Relaxed structures: Fm-3m Ag(110) on I222 Ag2BaSnSe4(010)

10 cells of Ag(110) on 2 of Ag2BaSnSe4(010), with [001] along [001]; the film is strained by +2.2% and −1.1% in the plane and −0.6% along its normal. The learned potential PET-MAD placed the film on the substrate, for up to three pairs of terminations. DFT then relaxed up to 6 Å on each side of the interface, with the rest of the substrate held and the rest of the film rigid, and the same atoms of each slab alone.

The interface (Ag104Ba12Se48Sn12), relaxed in r2SCAN+rVV10:
176
Lattice="0 8.3494 0 -14.2779 0 0 0 0 46.08" pbc="T T F"
Se -8.528 1.61 6.581
Se -1.389 1.61 6.581
Se -12.883 6.733 6.587
Se -5.744 6.733 6.587
Sn -14.273 0.002 7.947
Sn -7.134 0.002 7.947
Ag -10.54 1.453 8.122
Ag -3.401 1.453 8.122
Ag -10.865 6.893 8.12
Ag -3.726 6.893 8.12
Ba -7.138 4.172 8.232
Ba 0.001 4.172 8.232
Se -12.731 1.433 9.443
Se -5.592 1.433 9.443
Se -8.678 6.924 9.449
Se -1.539 6.924 9.449
Se -9.234 2.707 10.403
Se -2.095 2.707 10.403
Se -12.181 5.639 10.403
Se -5.042 5.639 10.403
Ba -10.708 0 11.859
Ba -3.57 0 11.859
Ag -7.139 2.683 11.859
Ag 0 2.683 11.859
Sn -10.708 4.175 11.859
Sn -3.57 4.175 11.859
Ag -7.139 5.667 11.859
Ag 0 5.667 11.859
Se -12.173 2.722 13.337
Se -5.034 2.722 13.337
Se -9.244 5.627 13.337
Se -2.105 5.627 13.337
Se -8.604 1.453 14.119
Se -1.465 1.453 14.119
Se -12.813 6.897 14.119
Se -5.674 6.897 14.119
Sn -7.139 0 15.598
Sn 0 0 15.598
Ag -10.708 1.492 15.598
Ag -3.57 1.492 15.598
Ba -7.139 4.175 15.598
Ba 0 4.175 15.598
Ag -10.708 6.858 15.598
Ag -3.57 6.858 15.598
Se -12.813 1.453 17.077
Se -5.674 1.453 17.077
Se -8.604 6.897 17.077
Se -1.465 6.897 17.077
Se -9.244 2.722 17.859
Se -2.105 2.722 17.859
Se -12.173 5.627 17.859
Se -5.034 5.627 17.859
Ba -10.708 0 19.337
Ba -3.57 0 19.337
Ag -7.139 2.683 19.337
Ag 0 2.683 19.337
Sn -10.708 4.175 19.337
Sn -3.57 4.175 19.337
Ag -7.139 5.667 19.337
Ag 0 5.667 19.337
Se -12.173 2.722 20.816
Se -5.034 2.722 20.816
Se -9.244 5.627 20.816
Se -2.105 5.627 20.816
Se -8.604 1.453 21.598
Se -1.465 1.453 21.598
Se -12.813 6.897 21.598
Se -5.674 6.897 21.598
Ag -3.629 1.452 22.932
Sn -14.239 0.018 23.047
Ba -0.017 4.168 22.982
Ag -10.651 6.772 23.012
Sn -7.108 0.033 23.093
Ag -10.67 1.596 23.148
Ba -7.12 4.196 23.218
Ag -3.734 6.813 23.277
Se -1.434 6.82 24.431
Se -5.591 1.502 24.533
Se -12.887 1.581 24.479
Se -8.569 6.879 24.524
Se -12.129 5.364 25.143
Se -9.036 2.698 25.56
Se -5.038 6.074 25.799
Se -1.669 3.281 25.882
Ba -11.005 8.143 26.336
Ba -3.072 0.354 26.438
Ag -0.069 5.457 26.585
Sn -10.49 4.365 26.915
Sn -3.48 4.588 27.267
Se -5.249 2.632 27.827
Se -12 2.394 27.862
Ag -7.982 3.164 27.994
Ag -5.839 7.258 28.095
Ag -0.306 3.077 28.17
Se -0.274 7.548 28.201
Se -8.55 7.604 28.336
Ag -1.617 5.328 29.404
Ag -10.131 1.215 29.547
Ag -12.998 5.328 29.47
Ag -10.128 5.355 29.481
Ag -4.403 1.012 29.649
Ag -7.287 5.328 29.625
Ag -7.241 1.106 29.692
Ag -1.613 1.095 29.675
Ag -4.43 5.399 29.705
Ag -13.032 0.987 29.766
Ag -8.695 3.25 30.929
Ag -5.861 3.232 30.935
Ag -2.976 3.222 30.907
Ag -11.584 3.261 30.917
Ag -0.172 3.255 30.972
Ag -11.563 7.323 31.013
Ag -5.849 7.382 31.048
Ag -3.009 7.391 31.034
Ag -0.167 7.298 31.06
Ag -8.752 7.397 31.078
Ag -10.172 1.162 32.425
Ag -12.993 5.261 32.433
Ag -10.148 5.266 32.417
Ag -1.611 5.289 32.416
Ag -13 1.122 32.5
Ag -7.29 1.144 32.484
Ag -1.575 1.128 32.478
Ag -4.439 1.163 32.456
Ag -4.437 5.246 32.482
Ag -7.288 5.299 32.475
Ag -11.576 3.213 33.861
Ag -8.725 3.208 33.866
Ag -5.875 3.205 33.872
Ag -3.004 3.205 33.862
Ag -0.161 3.22 33.864
Ag -11.576 7.372 33.877
Ag -8.735 7.39 33.867
Ag -5.858 7.385 33.883
Ag -3.021 7.38 33.876
Ag -0.153 7.361 33.873
Ag -13.008 1.117 35.322
Ag -10.152 1.117 35.322
Ag -7.297 1.117 35.322
Ag -4.441 1.117 35.322
Ag -1.585 1.117 35.322
Ag -13.008 5.292 35.322
Ag -10.152 5.292 35.322
Ag -7.297 5.292 35.322
Ag -4.441 5.292 35.322
Ag -1.585 5.292 35.322
Ag -11.575 3.204 36.728
Ag -8.72 3.204 36.728
Ag -5.864 3.204 36.728
Ag -3.008 3.204 36.728
Ag -0.153 3.204 36.728
Ag -11.575 7.379 36.728
Ag -8.72 7.379 36.728
Ag -5.864 7.379 36.728
Ag -3.008 7.379 36.728
Ag -0.153 7.379 36.728
Ag -13.006 1.117 38.23
Ag -10.15 1.117 38.23
Ag -7.294 1.117 38.23
Ag -4.439 1.117 38.23
Ag -1.583 1.117 38.23
Ag -13.006 5.291 38.23
Ag -10.15 5.291 38.23
Ag -7.294 5.291 38.23
Ag -4.439 5.291 38.23
Ag -1.583 5.291 38.23
Ag -11.58 3.204 39.523
Ag -8.725 3.204 39.523
Ag -5.869 3.204 39.523
Ag -3.014 3.204 39.523
Ag -0.158 3.204 39.523
Ag -11.58 7.379 39.523
Ag -8.725 7.379 39.523
Ag -5.869 7.379 39.523
Ag -3.014 7.379 39.523
Ag -0.158 7.379 39.523

The strained slab of Fm-3m Ag(110) alone (Ag80), relaxed in r2SCAN+rVV10:
80
Lattice="0 8.3494 0 -14.2779 0 0 0 0 23.04" pbc="T T F"
Ag -13.008 1.121 6.6
Ag -10.152 1.12 6.6
Ag -7.298 1.117 6.598
Ag -4.441 1.121 6.601
Ag -1.585 1.124 6.6
Ag -13.008 5.297 6.599
Ag -10.152 5.298 6.6
Ag -7.296 5.3 6.6
Ag -4.441 5.297 6.6
Ag -1.586 5.294 6.598
Ag -11.577 3.209 7.892
Ag -8.722 3.209 7.89
Ag -5.869 3.208 7.891
Ag -3.013 3.208 7.896
Ag -0.155 3.21 7.894
Ag -11.579 7.383 7.895
Ag -8.724 7.383 7.897
Ag -5.866 7.384 7.896
Ag -3.01 7.384 7.894
Ag -0.157 7.383 7.893
Ag -13.007 1.12 9.4
Ag -10.151 1.123 9.4
Ag -7.294 1.121 9.399
Ag -4.439 1.121 9.401
Ag -1.584 1.121 9.4
Ag -13.006 5.294 9.4
Ag -10.15 5.294 9.401
Ag -7.296 5.294 9.4
Ag -4.441 5.294 9.402
Ag -1.585 5.296 9.398
Ag -11.581 3.207 10.8
Ag -8.726 3.207 10.8
Ag -5.87 3.206 10.8
Ag -3.014 3.208 10.801
Ag -0.161 3.208 10.799
Ag -11.58 7.383 10.8
Ag -8.726 7.382 10.8
Ag -5.87 7.382 10.8
Ag -3.014 7.381 10.799
Ag -0.158 7.382 10.799
Ag -13.011 1.12 12.241
Ag -10.155 1.12 12.241
Ag -7.3 1.12 12.241
Ag -4.444 1.12 12.241
Ag -1.588 1.12 12.241
Ag -13.011 5.294 12.241
Ag -10.155 5.294 12.241
Ag -7.3 5.294 12.241
Ag -4.444 5.294 12.241
Ag -1.588 5.294 12.241
Ag -11.578 3.207 13.647
Ag -8.723 3.207 13.647
Ag -5.867 3.207 13.647
Ag -3.011 3.207 13.647
Ag -0.156 3.207 13.647
Ag -11.578 7.382 13.647
Ag -8.723 7.382 13.647
Ag -5.867 7.382 13.647
Ag -3.011 7.382 13.647
Ag -0.156 7.382 13.647
Ag -13.009 1.12 15.149
Ag -10.153 1.12 15.149
Ag -7.297 1.12 15.149
Ag -4.442 1.12 15.149
Ag -1.586 1.12 15.149
Ag -13.009 5.294 15.149
Ag -10.153 5.294 15.149
Ag -7.297 5.294 15.149
Ag -4.442 5.294 15.149
Ag -1.586 5.294 15.149
Ag -11.583 3.207 16.442
Ag -8.728 3.207 16.442
Ag -5.872 3.207 16.442
Ag -3.017 3.207 16.442
Ag -0.161 3.207 16.442
Ag -11.583 7.381 16.442
Ag -8.728 7.381 16.442
Ag -5.872 7.381 16.442
Ag -3.017 7.381 16.442
Ag -0.161 7.381 16.442
